Relaxed structures: ScAl2P3

In ScAl2P3, every P atom was replaced by As or Sb. Each began in the structure of ScAl2P3, and the atoms and the lattice relaxed within its symmetry.

ScAl2As3 (P-6m2), relaxed in PBE (GPAW):
{"group": "P-6m2", "cell": {"a": 3.785, "c": 9.348}, "sites": [["Al", "2i", "2/3", "1/3", 0.1582], ["As", "1a", 0, 0, 0], ["As", "2h", "1/3", "2/3", 0.3132], ["Sc", "1f", "2/3", "1/3", 0.5]]}

ScAl2As3 (P-6m2), held on the lattice of ScAl2P3, relaxed in PBE (GPAW):
{"group": "P-6m2", "cell": {"a": 3.626, "c": 9.041}, "sites": [["Al", "2i", "2/3", "1/3", 0.1584], ["As", "1a", 0, 0, 0], ["As", "2h", "1/3", "2/3", 0.3136], ["Sc", "1f", "2/3", "1/3", 0.5]]}
